Relaxed structures from a DFT study of WCl6 adsorbed on bare cubic TaN(100), distorted

They can include metastable forms and reference structures, such as a clean host or a free molecule. Learned potentials proposed many of the starting structures, and made any amorphous part.

A slab (Cl6N48Ta48W), relaxed in r2SCAN+rVV10 with the first 32 atoms held:
103
Lattice="12.4087 0 0 0 12.4087 0 0 0 26" pbc="T T F"
N 0 0 5
N 3.102 0 5
N 6.204 0 5
N 9.306 0 5
Ta 1.551 1.551 5
Ta 4.653 1.551 5
Ta 7.755 1.551 5
Ta 10.858 1.551 5
N 0 3.102 5
N 3.102 3.102 5
N 6.204 3.102 5
N 9.306 3.102 5
Ta 1.551 4.653 5
Ta 4.653 4.653 5
Ta 7.755 4.653 5
Ta 10.858 4.653 5
N 0 6.204 5
N 3.102 6.204 5
N 6.204 6.204 5
N 9.306 6.204 5
Ta 1.551 7.755 5
Ta 4.653 7.755 5
Ta 7.755 7.755 5
Ta 10.858 7.755 5
N 0 9.306 5
N 3.102 9.306 5
N 6.204 9.306 5
N 9.306 9.306 5
Ta 1.551 10.858 5
Ta 4.653 10.858 5
Ta 7.755 10.858 5
Ta 10.858 10.858 5
Ta 9.159 -0.001 7.124
N 4.615 1.368 7.105
N 10.863 1.379 7.139
N 1.598 1.744 7.1
N 7.753 1.694 7.138
Ta 9.444 3.092 7.106
N 1.592 4.468 7.097
N 7.771 4.485 7.138
N 4.62 4.843 7.103
N 10.861 4.815 7.148
Ta 9.185 6.204 7.112
N 4.62 7.565 7.103
N 10.86 7.594 7.148
N 1.594 7.941 7.097
N 7.77 7.923 7.137
Ta 9.444 9.316 7.106
N 1.6 10.665 7.101
N 7.752 10.714 7.139
N 4.615 11.041 7.106
N 10.864 11.029 7.139
Ta 0.16 0 7.197
Ta 2.9 0 7.153
Ta 3.33 3.11 7.15
Ta 6.052 3.082 7.192
Ta 12.323 3.099 7.238
Ta 0.161 6.205 7.204
Ta 2.894 6.204 7.163
Ta 6.304 6.204 7.234
Ta 3.331 9.299 7.15
Ta 6.052 9.327 7.192
Ta 12.325 9.309 7.237
Ta 6.271 0 7.3
Ta 1.438 1.618 9.217
Ta 10.986 1.66 9.235
Ta 10.985 4.54 9.238
Ta 1.438 4.59 9.215
Ta 4.779 4.754 9.222
Ta 7.635 4.777 9.24
Ta 7.635 7.631 9.239
Ta 4.778 7.654 9.221
Ta 1.437 7.821 9.216
Ta 10.986 7.869 9.239
Ta 10.987 10.749 9.235
Ta 1.437 10.788 9.218
N 3.052 0 9.31
N 9.346 0 9.289
Ta 4.779 1.452 9.348
N 3.127 3.109 9.296
N 9.325 3.111 9.307
N 3.127 9.299 9.296
N 9.324 9.299 9.307
Ta 4.778 10.957 9.349
Ta 7.659 1.441 9.357
N 3.068 6.205 9.383
N 9.307 6.204 9.354
Ta 7.66 10.967 9.358
N 12.38 0 9.548
N 6.24 3.129 9.454
N 6.24 9.279 9.454
N 12.372 6.204 9.552
N 0.039 3.107 9.88
N 6.194 6.204 9.927
N 0.038 9.303 9.884
N 6.224 0 10.274
Cl 4.427 1.674 11.791
Cl 8.051 1.653 11.799
Cl 4.425 10.734 11.79
Cl 8.051 10.754 11.8
W 6.227 0 12.388
Cl 6.229 1.48 14.212
Cl 6.225 10.928 14.213

A slab (Cl6N48Ta48W), relaxed in r2SCAN+rVV10 with the first 32 atoms held:
103
Lattice="12.4087 0 0 0 12.4087 0 0 0 26" pbc="T T F"
N 0 0 5
N 3.102 0 5
N 6.204 0 5
N 9.306 0 5
Ta 1.551 1.551 5
Ta 4.653 1.551 5
Ta 7.755 1.551 5
Ta 10.858 1.551 5
N 0 3.102 5
N 3.102 3.102 5
N 6.204 3.102 5
N 9.306 3.102 5
Ta 1.551 4.653 5
Ta 4.653 4.653 5
Ta 7.755 4.653 5
Ta 10.858 4.653 5
N 0 6.204 5
N 3.102 6.204 5
N 6.204 6.204 5
N 9.306 6.204 5
Ta 1.551 7.755 5
Ta 4.653 7.755 5
Ta 7.755 7.755 5
Ta 10.858 7.755 5
N 0 9.306 5
N 3.102 9.306 5
N 6.204 9.306 5
N 9.306 9.306 5
Ta 1.551 10.858 5
Ta 4.653 10.858 5
Ta 7.755 10.858 5
Ta 10.858 10.858 5
Ta 9.185 0 7.112
N 4.619 1.361 7.103
N 10.86 1.391 7.148
N 1.593 1.738 7.097
N 7.771 1.718 7.138
Ta 3.33 3.095 7.15
Ta 9.444 3.114 7.106
N 1.599 4.462 7.1
N 7.751 4.509 7.138
N 4.616 4.837 7.104
N 10.864 4.826 7.139
Ta 9.158 6.204 7.124
N 4.615 7.573 7.105
N 10.863 7.585 7.139
N 1.599 7.949 7.1
N 7.753 7.9 7.138
Ta 9.444 9.299 7.106
N 1.593 10.673 7.097
N 7.77 10.691 7.138
N 4.619 11.048 7.104
N 10.861 11.021 7.148
Ta 0.161 0.001 7.204
Ta 2.894 0.001 7.164
Ta 6.303 0 7.235
Ta 6.051 3.122 7.192
Ta 12.324 3.106 7.238
Ta 0.16 6.205 7.197
Ta 2.9 6.205 7.153
Ta 3.331 9.314 7.15
Ta 6.052 9.287 7.191
Ta 12.324 9.304 7.237
Ta 6.272 6.205 7.3
Ta 7.635 1.428 9.239
Ta 4.778 1.451 9.221
Ta 1.438 1.616 9.216
Ta 10.985 1.665 9.239
Ta 10.986 4.545 9.235
Ta 1.438 4.586 9.218
Ta 1.438 7.824 9.217
Ta 10.986 7.864 9.235
Ta 10.985 10.744 9.238
Ta 1.437 10.793 9.216
Ta 4.778 10.96 9.222
Ta 7.633 10.982 9.24
N 3.127 3.095 9.296
N 9.325 3.094 9.307
Ta 4.778 4.752 9.348
N 3.053 6.205 9.309
N 9.346 6.205 9.29
Ta 4.778 7.656 9.349
N 3.127 9.315 9.296
N 9.325 9.315 9.308
N 3.068 0 9.382
N 9.307 0.001 9.354
Ta 7.659 4.764 9.358
Ta 7.66 7.646 9.359
N 6.241 3.076 9.454
N 12.38 6.205 9.548
N 6.24 9.334 9.453
N 12.372 0.001 9.551
N 6.194 0.002 9.928
N 0.039 3.099 9.882
N 0.038 9.311 9.883
N 6.223 6.205 10.273
Cl 4.422 4.527 11.788
Cl 8.053 4.551 11.799
Cl 4.428 7.879 11.791
Cl 8.05 7.855 11.802
W 6.224 6.198 12.388
Cl 6.227 4.71 14.207
Cl 6.228 7.67 14.218

A slab (Cl6N48Ta48W), relaxed in r2SCAN+rVV10 with the first 32 atoms held:
103
Lattice="12.4087 0 0 0 12.4087 0 0 0 26" pbc="T T F"
N 0 0 5
N 3.102 0 5
N 6.204 0 5
N 9.306 0 5
Ta 1.551 1.551 5
Ta 4.653 1.551 5
Ta 7.755 1.551 5
Ta 10.858 1.551 5
N 0 3.102 5
N 3.102 3.102 5
N 6.204 3.102 5
N 9.306 3.102 5
Ta 1.551 4.653 5
Ta 4.653 4.653 5
Ta 7.755 4.653 5
Ta 10.858 4.653 5
N 0 6.204 5
N 3.102 6.204 5
N 6.204 6.204 5
N 9.306 6.204 5
Ta 1.551 7.755 5
Ta 4.653 7.755 5
Ta 7.755 7.755 5
Ta 10.858 7.755 5
N 0 9.306 5
N 3.102 9.306 5
N 6.204 9.306 5
N 9.306 9.306 5
Ta 1.551 10.858 5
Ta 4.653 10.858 5
Ta 7.755 10.858 5
Ta 10.858 10.858 5
N 4.583 1.368 7.104
N 10.837 1.396 7.143
N 1.595 1.746 7.102
N 7.767 1.72 7.139
Ta 9.438 3.134 7.119
N 1.592 4.478 7.105
N 7.738 4.492 7.097
N 10.873 4.827 7.136
N 4.675 4.862 7.072
Ta 9.167 6.196 7.136
N 4.675 7.544 7.072
N 10.863 7.583 7.135
N 1.593 7.932 7.105
N 7.75 7.91 7.098
Ta 9.442 9.286 7.117
N 1.595 10.663 7.102
N 7.763 10.686 7.14
N 4.586 11.037 7.105
N 10.843 11.019 7.144
Ta 9.161 12.406 7.108
Ta 0.142 0.002 7.186
Ta 2.868 0 7.159
Ta 3.32 3.135 7.166
Ta 6.04 3.114 7.204
Ta 12.323 3.107 7.236
Ta 0.162 6.206 7.193
Ta 2.929 6.204 7.154
Ta 3.321 9.272 7.166
Ta 6.043 9.29 7.204
Ta 12.323 9.303 7.234
Ta 6.285 12.407 7.219
Ta 6.36 6.203 7.336
Ta 4.774 1.439 9.223
Ta 7.623 1.423 9.24
Ta 1.436 1.633 9.221
Ta 10.976 1.667 9.24
Ta 10.98 4.55 9.237
Ta 1.425 4.582 9.225
Ta 1.425 7.828 9.224
Ta 10.98 7.86 9.236
Ta 10.977 10.743 9.24
Ta 1.436 10.777 9.221
Ta 4.774 10.967 9.223
Ta 7.624 10.985 9.241
N 9.299 0 9.348
N 9.323 3.084 9.345
Ta 4.701 4.628 9.295
Ta 7.7 4.739 9.32
N 3.045 6.204 9.306
N 9.373 6.205 9.322
Ta 7.697 7.668 9.319
Ta 4.701 7.779 9.294
N 9.324 9.323 9.343
N 3.058 -0.001 9.363
N 3.108 3.059 9.367
N 3.109 9.349 9.367
N 12.369 0.001 9.533
N 6.243 3.059 9.452
N 6.119 6.203 9.541
N 12.389 6.205 9.545
N 6.244 9.348 9.453
N 0.02 3.099 9.9
N 0.02 9.311 9.9
N 6.189 -0.001 9.955
Cl 4.602 4.599 11.784
Cl 7.756 4.643 11.799
Cl 4.603 7.809 11.783
Cl 7.756 7.766 11.797
W 6.162 6.205 12.986
Cl 4.549 6.203 14.575
Cl 7.729 6.208 14.617

A slab (Cl6N48Ta48W), relaxed in r2SCAN+rVV10 with the first 32 atoms held:
103
Lattice="12.4087 0 0 0 12.4087 0 0 0 26" pbc="T T F"
N 0 0 5
N 3.102 0 5
N 6.204 0 5
N 9.306 0 5
Ta 1.551 1.551 5
Ta 4.653 1.551 5
Ta 7.755 1.551 5
Ta 10.858 1.551 5
N 0 3.102 5
N 3.102 3.102 5
N 6.204 3.102 5
N 9.306 3.102 5
Ta 1.551 4.653 5
Ta 4.653 4.653 5
Ta 7.755 4.653 5
Ta 10.858 4.653 5
N 0 6.204 5
N 3.102 6.204 5
N 6.204 6.204 5
N 9.306 6.204 5
Ta 1.551 7.755 5
Ta 4.653 7.755 5
Ta 7.755 7.755 5
Ta 10.858 7.755 5
N 0 9.306 5
N 3.102 9.306 5
N 6.204 9.306 5
N 9.306 9.306 5
Ta 1.551 10.858 5
Ta 4.653 10.858 5
Ta 7.755 10.858 5
Ta 10.858 10.858 5
Ta 9.106 0.014 7.133
N 4.652 1.383 7.121
N 10.825 1.367 7.131
N 1.611 1.695 7.113
N 7.735 1.748 7.106
Ta 9.474 3.108 7.12
N 1.581 4.501 7.111
N 7.758 4.499 7.108
N 10.865 4.828 7.117
N 4.623 4.866 7.085
Ta 2.911 6.242 7.131
Ta 6.351 6.232 7.141
Ta 9.12 6.209 7.107
N 10.87 7.559 7.119
N 1.534 7.964 7.106
Ta 9.428 9.232 7.119
Ta 3.292 9.316 7.132
Ta 6.023 9.294 7.079
N 1.541 10.667 7.099
N 7.755 10.681 7.05
N 10.783 11.017 7.114
Ta 2.962 12.366 7.129
Ta 3.273 3.122 7.159
Ta 12.329 3.096 7.198
N 4.619 7.597 7.205
N 4.647 10.997 7.248
Ta 0.109 12.404 7.212
Ta 6.085 3.146 7.273
Ta 0.133 6.221 7.255
N 7.734 7.891 7.254
Ta 12.243 9.301 7.266
Ta 6.324 12.38 7.25
Ta 1.395 1.605 9.232
Ta 4.663 1.583 9.218
Ta 7.643 1.594 9.2
Ta 10.943 1.619 9.233
Ta 4.647 4.539 9.194
Ta 10.951 4.531 9.23
Ta 1.402 4.558 9.236
N 9.276 6.128 9.215
Ta 1.442 7.668 9.202
Ta 10.964 10.798 9.21
Ta 1.465 10.94 9.195
Ta 7.77 11.071 9.221
N 3.042 0.03 9.323
N 9.342 0.08 9.349
N 3.065 6.174 9.321
N 6.211 6.203 9.347
Ta 10.883 7.805 9.3
N 3.095 9.308 9.311
N 6.294 9.359 9.254
N 9.262 9.386 9.263
N 9.31 3.075 9.368
Ta 7.657 4.612 9.371
N 3.059 3.083 9.463
Ta 4.755 7.772 9.492
N 6.067 12.407 9.508
N 12.35 0 9.643
N 12.337 6.166 9.594
N 0.079 9.307 9.628
N 6.133 3.054 9.659
Ta 7.808 7.842 9.683
Ta 4.676 10.715 9.742
N 12.39 3.086 9.924
W 6.157 9.098 11.384
Cl 9.68 7.751 11.553
Cl 7.789 4.711 11.729
Cl 7.77 10.966 11.678
Cl 4.466 7.427 11.85
Cl 3.911 11.137 11.954
Cl 6.607 8.867 13.666

A slab (Cl6N48Ta48W, net moment 1.8 μB), relaxed in r2SCAN+rVV10 with the first 32 atoms held:
103
Lattice="12.4087 0 0 0 12.4087 0 0 0 26" pbc="T T F"
N 0 0 5
N 3.102 0 5
N 6.204 0 5
N 9.306 0 5
Ta 1.551 1.551 5
Ta 4.653 1.551 5
Ta 7.755 1.551 5
Ta 10.858 1.551 5
N 0 3.102 5
N 3.102 3.102 5
N 6.204 3.102 5
N 9.306 3.102 5
Ta 1.551 4.653 5
Ta 4.653 4.653 5
Ta 7.755 4.653 5
Ta 10.858 4.653 5
N 0 6.204 5
N 3.102 6.204 5
N 6.204 6.204 5
N 9.306 6.204 5
Ta 1.551 7.755 5
Ta 4.653 7.755 5
Ta 7.755 7.755 5
Ta 10.858 7.755 5
N 0 9.306 5
N 3.102 9.306 5
N 6.204 9.306 5
N 9.306 9.306 5
Ta 1.551 10.858 5
Ta 4.653 10.858 5
Ta 7.755 10.858 5
Ta 10.858 10.858 5
Ta 9.164 -0.001 7.124
N 4.615 1.369 7.106
N 10.864 1.38 7.149
N 1.595 1.744 7.097
N 7.751 1.69 7.137
Ta 9.442 3.09 7.106
N 1.59 4.467 7.1
N 7.77 4.486 7.138
N 4.616 4.843 7.103
Ta 9.185 6.204 7.113
N 4.616 7.565 7.103
N 1.592 7.942 7.1
N 7.769 7.922 7.137
Ta 9.442 9.318 7.106
N 1.597 10.665 7.098
N 7.75 10.718 7.138
N 4.615 11.04 7.107
N 10.865 11.028 7.149
Ta 0.161 0 7.201
Ta 2.9 0 7.151
Ta 3.33 3.109 7.151
Ta 6.05 3.082 7.186
Ta 12.321 3.099 7.241
N 10.859 4.814 7.155
Ta 0.161 6.205 7.203
Ta 2.891 6.204 7.164
Ta 6.302 6.204 7.235
N 10.858 7.595 7.155
Ta 3.33 9.3 7.151
Ta 6.05 9.327 7.186
Ta 12.323 9.309 7.24
Ta 6.269 0 7.303
Ta 1.439 1.614 9.216
Ta 10.984 1.659 9.238
Ta 10.983 4.542 9.24
Ta 1.439 4.59 9.216
Ta 4.78 4.755 9.22
Ta 7.634 4.777 9.239
Ta 7.634 7.631 9.238
Ta 4.779 7.653 9.22
Ta 1.438 7.821 9.217
Ta 10.984 7.867 9.241
Ta 10.985 10.75 9.238
Ta 1.438 10.792 9.217
N 3.055 0 9.309
N 9.344 0 9.29
N 3.126 3.113 9.291
N 9.327 3.112 9.308
N 3.126 9.295 9.291
N 9.326 9.297 9.308
Ta 4.779 1.446 9.357
Ta 7.655 1.436 9.366
N 6.239 3.127 9.448
N 3.068 6.205 9.381
N 9.305 6.204 9.359
N 6.239 9.281 9.448
Ta 4.777 10.963 9.358
Ta 7.656 10.972 9.367
N 12.379 0 9.552
N 12.37 6.204 9.553
N 0.044 3.107 9.874
N 6.195 6.204 9.928
N 0.043 9.303 9.878
N 6.217 0 10.27
Cl 4.399 1.673 11.794
Cl 8.059 1.655 11.803
Cl 4.397 10.735 11.793
Cl 8.059 10.752 11.804
W 6.222 0 12.419
Cl 6.221 1.518 14.23
Cl 6.217 10.89 14.231

A slab (Cl6N48Ta48W, net moment 1.7 μB), relaxed in rev-vdW-DF2 with the first 32 atoms held:
103
Lattice="12.4534 0 0 0 12.4534 0 0 0 26.0936" pbc="T T F"
N 0 0 5.018
N 3.113 0 5.018
N 6.226 0 5.018
N 9.339 0 5.018
Ta 1.557 1.557 5.018
Ta 4.67 1.557 5.018
Ta 7.783 1.557 5.018
Ta 10.897 1.557 5.018
N 0 3.113 5.018
N 3.113 3.113 5.018
N 6.226 3.113 5.018
N 9.339 3.113 5.018
Ta 1.557 4.67 5.018
Ta 4.67 4.67 5.018
Ta 7.783 4.67 5.018
Ta 10.897 4.67 5.018
N 0 6.226 5.018
N 3.113 6.226 5.018
N 6.226 6.226 5.018
N 9.339 6.226 5.018
Ta 1.557 7.783 5.018
Ta 4.67 7.783 5.018
Ta 7.783 7.783 5.018
Ta 10.897 7.783 5.018
N 0 9.339 5.018
N 3.113 9.339 5.018
N 6.226 9.339 5.018
N 9.339 9.339 5.018
Ta 1.557 10.897 5.018
Ta 4.67 10.897 5.018
Ta 7.783 10.897 5.018
Ta 10.897 10.897 5.018
N 4.638 1.388 7.132
N 1.585 1.743 7.145
N 1.579 4.493 7.149
N 4.659 4.844 7.145
N 4.659 7.609 7.145
N 1.581 7.961 7.149
N 1.587 10.711 7.146
N 4.638 11.066 7.133
Ta 0.133 0 7.241
Ta 2.945 0 7.177
Ta 9.175 -0.001 7.165
N 10.889 1.388 7.158
N 7.787 1.706 7.161
Ta 3.313 3.122 7.173
Ta 6.095 3.086 7.23
Ta 9.479 3.111 7.15
N 7.795 4.504 7.164
N 10.899 4.833 7.167
Ta 0.137 6.227 7.247
Ta 2.947 6.226 7.184
Ta 9.214 6.226 7.156
N 10.898 7.62 7.167
N 7.794 7.948 7.163
Ta 3.314 9.331 7.173
Ta 9.479 9.342 7.15
Ta 6.095 9.367 7.23
N 7.786 10.747 7.162
N 10.89 11.065 7.158
Ta 6.291 0 7.294
Ta 12.352 3.113 7.26
Ta 6.334 6.226 7.263
Ta 12.354 9.34 7.259
N 9.378 0 9.344
Ta 1.463 1.553 9.257
Ta 10.993 1.629 9.259
N 3.135 3.119 9.334
Ta 10.997 4.609 9.266
Ta 1.472 4.682 9.263
Ta 4.766 4.747 9.263
Ta 7.686 4.774 9.276
Ta 4.765 7.705 9.262
Ta 7.686 7.679 9.275
Ta 1.471 7.774 9.264
Ta 10.998 7.844 9.267
N 3.135 9.334 9.334
Ta 10.994 10.825 9.259
Ta 1.462 10.897 9.258
N 3.06 0 9.384
Ta 4.775 1.465 9.383
Ta 7.688 1.458 9.388
N 9.352 3.124 9.356
N 9.35 6.226 9.425
N 9.351 9.33 9.356
Ta 4.774 10.989 9.384
Ta 7.689 10.995 9.389
N 6.249 3.142 9.499
N 3.08 6.227 9.471
N 6.249 9.311 9.499
N 12.413 0 9.637
N 0.051 3.12 9.736
N 12.42 6.226 9.664
N 0.05 9.334 9.741
N 6.213 6.226 9.857
N 6.237 0 10.281
Cl 8.077 1.648 11.843
Cl 4.423 1.665 11.838
Cl 4.421 10.788 11.837
Cl 8.077 10.804 11.844
W 6.245 0 12.429
Cl 6.244 1.508 14.253
Cl 6.24 10.945 14.254

A slab (Cl6N48Ta48W, net moment 1.9 μB), relaxed in vdW-DF2 with the first 32 atoms held:
103
Lattice="12.7711 0 0 0 12.7711 0 0 0 26.7592" pbc="T T F"
N 0 0 5.146
N 3.193 0 5.146
N 6.385 0 5.146
N 9.578 0 5.146
Ta 1.596 1.596 5.146
Ta 4.789 1.596 5.146
Ta 7.981 1.596 5.146
Ta 11.175 1.596 5.146
N 0 3.193 5.146
N 3.193 3.193 5.146
N 6.385 3.193 5.146
N 9.578 3.193 5.146
Ta 1.596 4.789 5.146
Ta 4.789 4.789 5.146
Ta 7.981 4.789 5.146
Ta 11.175 4.789 5.146
N 0 6.385 5.146
N 3.193 6.385 5.146
N 6.385 6.385 5.146
N 9.578 6.385 5.146
Ta 1.596 7.981 5.146
Ta 4.789 7.981 5.146
Ta 7.981 7.981 5.146
Ta 11.175 7.981 5.146
N 0 9.578 5.146
N 3.193 9.578 5.146
N 6.385 9.578 5.146
N 9.578 9.578 5.146
Ta 1.596 11.175 5.146
Ta 4.789 11.175 5.146
Ta 7.981 11.175 5.146
Ta 11.175 11.175 5.146
Ta 9.463 -0.001 7.346
N 4.758 1.405 7.326
N 1.656 1.79 7.315
Ta 9.704 3.166 7.315
N 1.654 4.603 7.315
N 4.743 4.978 7.322
Ta 9.466 6.385 7.322
N 4.743 7.793 7.322
N 1.656 8.168 7.315
Ta 9.704 9.604 7.315
N 1.658 10.982 7.316
N 4.758 11.367 7.327
Ta 0.186 0 7.408
Ta 2.977 0 7.371
N 11.196 1.428 7.379
N 7.976 1.718 7.358
Ta 3.448 3.19 7.366
Ta 6.223 3.171 7.403
N 8.005 4.619 7.371
N 11.168 4.943 7.385
Ta 0.173 6.386 7.414
Ta 2.957 6.385 7.376
N 11.167 7.828 7.385
N 8.005 8.151 7.37
Ta 3.449 9.582 7.366
Ta 6.223 9.6 7.403
N 7.975 11.052 7.359
N 11.197 11.343 7.379
Ta 12.704 3.192 7.484
Ta 6.471 6.385 7.48
Ta 12.706 9.579 7.483
Ta 6.443 0 7.565
N 3.168 0 9.548
N 9.597 0 9.547
Ta 1.461 1.7 9.523
Ta 11.338 1.73 9.549
N 3.202 3.204 9.534
Ta 1.457 4.686 9.525
Ta 4.944 4.919 9.526
Ta 7.839 4.94 9.548
Ta 7.839 7.83 9.547
Ta 4.943 7.852 9.525
Ta 1.456 8.088 9.526
N 3.202 9.566 9.534
Ta 11.339 11.041 9.549
Ta 1.46 11.069 9.524
N 9.637 3.191 9.561
Ta 11.328 4.64 9.552
N 3.181 6.386 9.598
N 9.538 6.385 9.601
Ta 11.329 8.131 9.553
N 9.636 9.581 9.561
Ta 4.93 1.481 9.662
Ta 7.875 1.466 9.671
N 6.427 3.218 9.717
N 6.427 9.553 9.717
Ta 4.929 11.291 9.663
Ta 7.876 11.305 9.672
N 12.752 0 9.796
N 12.728 6.385 9.793
N 0.04 3.196 10.259
N 6.378 6.385 10.28
N 0.039 9.576 10.263
N 6.402 0 10.63
Cl 4.512 1.731 12.155
Cl 8.307 1.713 12.167
Cl 4.51 11.039 12.154
Cl 8.307 11.057 12.168
W 6.404 0 12.829
Cl 6.399 1.561 14.658
Cl 6.395 11.209 14.659

A slab (Cl6N48Ta48W), relaxed in rev-vdW-DF2 with the first 32 atoms held:
103
Lattice="12.4534 0 0 0 12.4534 0 0 0 26.0936" pbc="T T F"
N 0 0 5.018
N 3.113 0 5.018
N 6.226 0 5.018
N 9.339 0 5.018
Ta 1.557 1.557 5.018
Ta 4.67 1.557 5.018
Ta 7.783 1.557 5.018
Ta 10.897 1.557 5.018
N 0 3.113 5.018
N 3.113 3.113 5.018
N 6.226 3.113 5.018
N 9.339 3.113 5.018
Ta 1.557 4.67 5.018
Ta 4.67 4.67 5.018
Ta 7.783 4.67 5.018
Ta 10.897 4.67 5.018
N 0 6.226 5.018
N 3.113 6.226 5.018
N 6.226 6.226 5.018
N 9.339 6.226 5.018
Ta 1.557 7.783 5.018
Ta 4.67 7.783 5.018
Ta 7.783 7.783 5.018
Ta 10.897 7.783 5.018
N 0 9.339 5.018
N 3.113 9.339 5.018
N 6.226 9.339 5.018
N 9.339 9.339 5.018
Ta 1.557 10.897 5.018
Ta 4.67 10.897 5.018
Ta 7.783 10.897 5.018
Ta 10.897 10.897 5.018
N 7.76 1.737 7.144
N 7.769 4.515 7.144
N 10.9 4.841 7.14
N 4.623 4.855 7.129
Ta 9.155 6.215 7.133
N 10.891 7.604 7.142
N 1.538 7.975 7.146
Ta 6.062 9.304 7.121
N 1.553 10.728 7.148
N 7.767 10.717 7.089
N 10.839 11.058 7.144
Ta 2.972 12.445 7.149
Ta 0.092 0.004 7.237
Ta 9.15 0.001 7.176
N 4.668 1.4 7.152
N 10.851 1.386 7.161
N 1.572 1.716 7.163
Ta 3.25 3.121 7.186
Ta 9.482 3.128 7.168
Ta 12.332 3.109 7.238
N 1.55 4.505 7.159
Ta 2.918 6.239 7.153
Ta 6.348 6.24 7.193
N 4.62 7.605 7.191
N 7.773 7.904 7.246
Ta 3.291 9.338 7.181
Ta 9.465 9.296 7.164
N 4.655 11.033 7.244
Ta 6.103 3.147 7.291
Ta 0.11 6.244 7.267
Ta 12.296 9.338 7.273
Ta 6.332 12.416 7.258
Ta 7.694 1.598 9.245
Ta 4.671 4.567 9.243
Ta 1.433 1.539 9.27
Ta 4.687 1.605 9.261
Ta 10.965 1.562 9.269
Ta 1.443 4.645 9.268
Ta 10.959 4.589 9.252
N 9.312 6.148 9.267
Ta 1.445 7.717 9.251
Ta 10.913 7.797 9.341
N 6.337 9.378 9.28
N 9.309 9.414 9.317
Ta 10.992 10.889 9.255
Ta 1.464 10.962 9.252
Ta 7.807 11.085 9.274
N 3.068 0.011 9.365
N 9.373 0.074 9.422
N 9.353 3.079 9.42
Ta 7.691 4.646 9.429
N 3.072 6.205 9.363
N 6.227 6.22 9.408
N 3.059 9.336 9.372
N 6.119 0.015 9.525
N 3.064 3.099 9.487
Ta 4.745 7.809 9.467
N 0.031 9.344 9.641
N 6.178 3.075 9.663
N 12.395 6.191 9.65
Ta 7.84 7.857 9.713
Ta 4.697 10.775 9.675
N 12.414 12.452 9.734
N 0.002 3.096 9.755
W 6.184 9.147 11.402
Cl 9.72 7.756 11.596
Cl 7.794 11.006 11.733
Cl 7.824 4.71 11.79
Cl 4.474 7.506 11.85
Cl 4.044 11.168 11.954
Cl 6.666 8.851 13.677

A slab (Cl6N48Ta48W), relaxed in vdW-DF2 with the first 32 atoms held:
103
Lattice="12.7711 0 0 0 12.7711 0 0 0 26.7592" pbc="T T F"
N 0 0 5.146
N 3.193 0 5.146
N 6.385 0 5.146
N 9.578 0 5.146
Ta 1.596 1.596 5.146
Ta 4.789 1.596 5.146
Ta 7.981 1.596 5.146
Ta 11.175 1.596 5.146
N 0 3.193 5.146
N 3.193 3.193 5.146
N 6.385 3.193 5.146
N 9.578 3.193 5.146
Ta 1.596 4.789 5.146
Ta 4.789 4.789 5.146
Ta 7.981 4.789 5.146
Ta 11.175 4.789 5.146
N 0 6.385 5.146
N 3.193 6.385 5.146
N 6.385 6.385 5.146
N 9.578 6.385 5.146
Ta 1.596 7.981 5.146
Ta 4.789 7.981 5.146
Ta 7.981 7.981 5.146
Ta 11.175 7.981 5.146
N 0 9.578 5.146
N 3.193 9.578 5.146
N 6.385 9.578 5.146
N 9.578 9.578 5.146
Ta 1.596 11.175 5.146
Ta 4.789 11.175 5.146
Ta 7.981 11.175 5.146
Ta 11.175 11.175 5.146
N 4.927 1.463 7.247
N 8.032 1.693 7.234
N 7.948 4.743 7.244
N 4.791 4.903 7.187
N 4.782 11.137 7.249
N 11.014 1.373 7.304
N 1.568 1.577 7.296
Ta 0 3.198 7.329
Ta 9.787 3.264 7.32
N 1.764 4.85 7.261
Ta 3.346 6.618 7.345
N 1.501 8.01 7.279
N 11.167 8.052 7.311
Ta 6.384 9.489 7.3
N 1.812 11.114 7.29
N 10.939 11.105 7.338
Ta 3.318 0.086 7.41
Ta 3.373 3.107 7.377
Ta 6.236 3.156 7.371
N 10.792 5.184 7.357
Ta 12.7 6.218 7.36
Ta 6.343 6.58 7.439
Ta 9.255 6.66 7.364
Ta 3.4 9.404 7.426
Ta 9.233 9.588 7.413
Ta 12.751 9.718 7.435
Ta 6.472 12.621 7.415
Ta 9.275 12.573 7.426
Ta 12.752 12.643 7.369
N 4.958 8.039 8.347
N 7.724 10.956 8.338
N 7.756 8.102 8.397
Ta 1.433 4.656 9.439
Ta 1.454 11.312 9.445
Ta 7.766 1.695 9.487
Ta 1.444 1.755 9.464
Ta 11.316 1.763 9.487
Ta 11.302 4.642 9.491
Ta 8.06 4.744 9.473
N 2.917 6.362 9.546
Ta 11.245 11.217 9.484
N 2.982 0.071 9.627
N 9.609 0.051 9.58
N 9.588 3.134 9.556
N 6.144 5.615 9.606
N 9.568 6.306 9.624
Ta 11.504 8.026 9.579
Ta 1.504 8.06 9.607
N 9.806 9.643 9.64
N 2.99 9.695 9.646
N 3.117 3.266 9.653
N 12.761 6.291 9.65
N 12.714 0.083 9.809
N 0.024 9.758 9.844
Ta 4.999 0.248 10.034
Ta 5.123 3.629 9.956
Ta 4.751 6.964 10.095
Ta 8.659 8.09 10.209
Ta 7.838 11.673 10.218
N 12.739 3.229 10.264
N 5.903 1.936 10.585
N 5.769 11.339 10.747
Ta 4.255 10.13 11.231
N 7.147 8.241 11.499
Cl 7.78 4.383 11.911
Cl 10.825 7.906 12.011
Cl 1.715 7.938 12.053
W 5.559 8.097 12.402
Cl 8.694 11.325 12.426
Cl 2.988 11.146 12.929
Cl 4.854 7.273 14.453
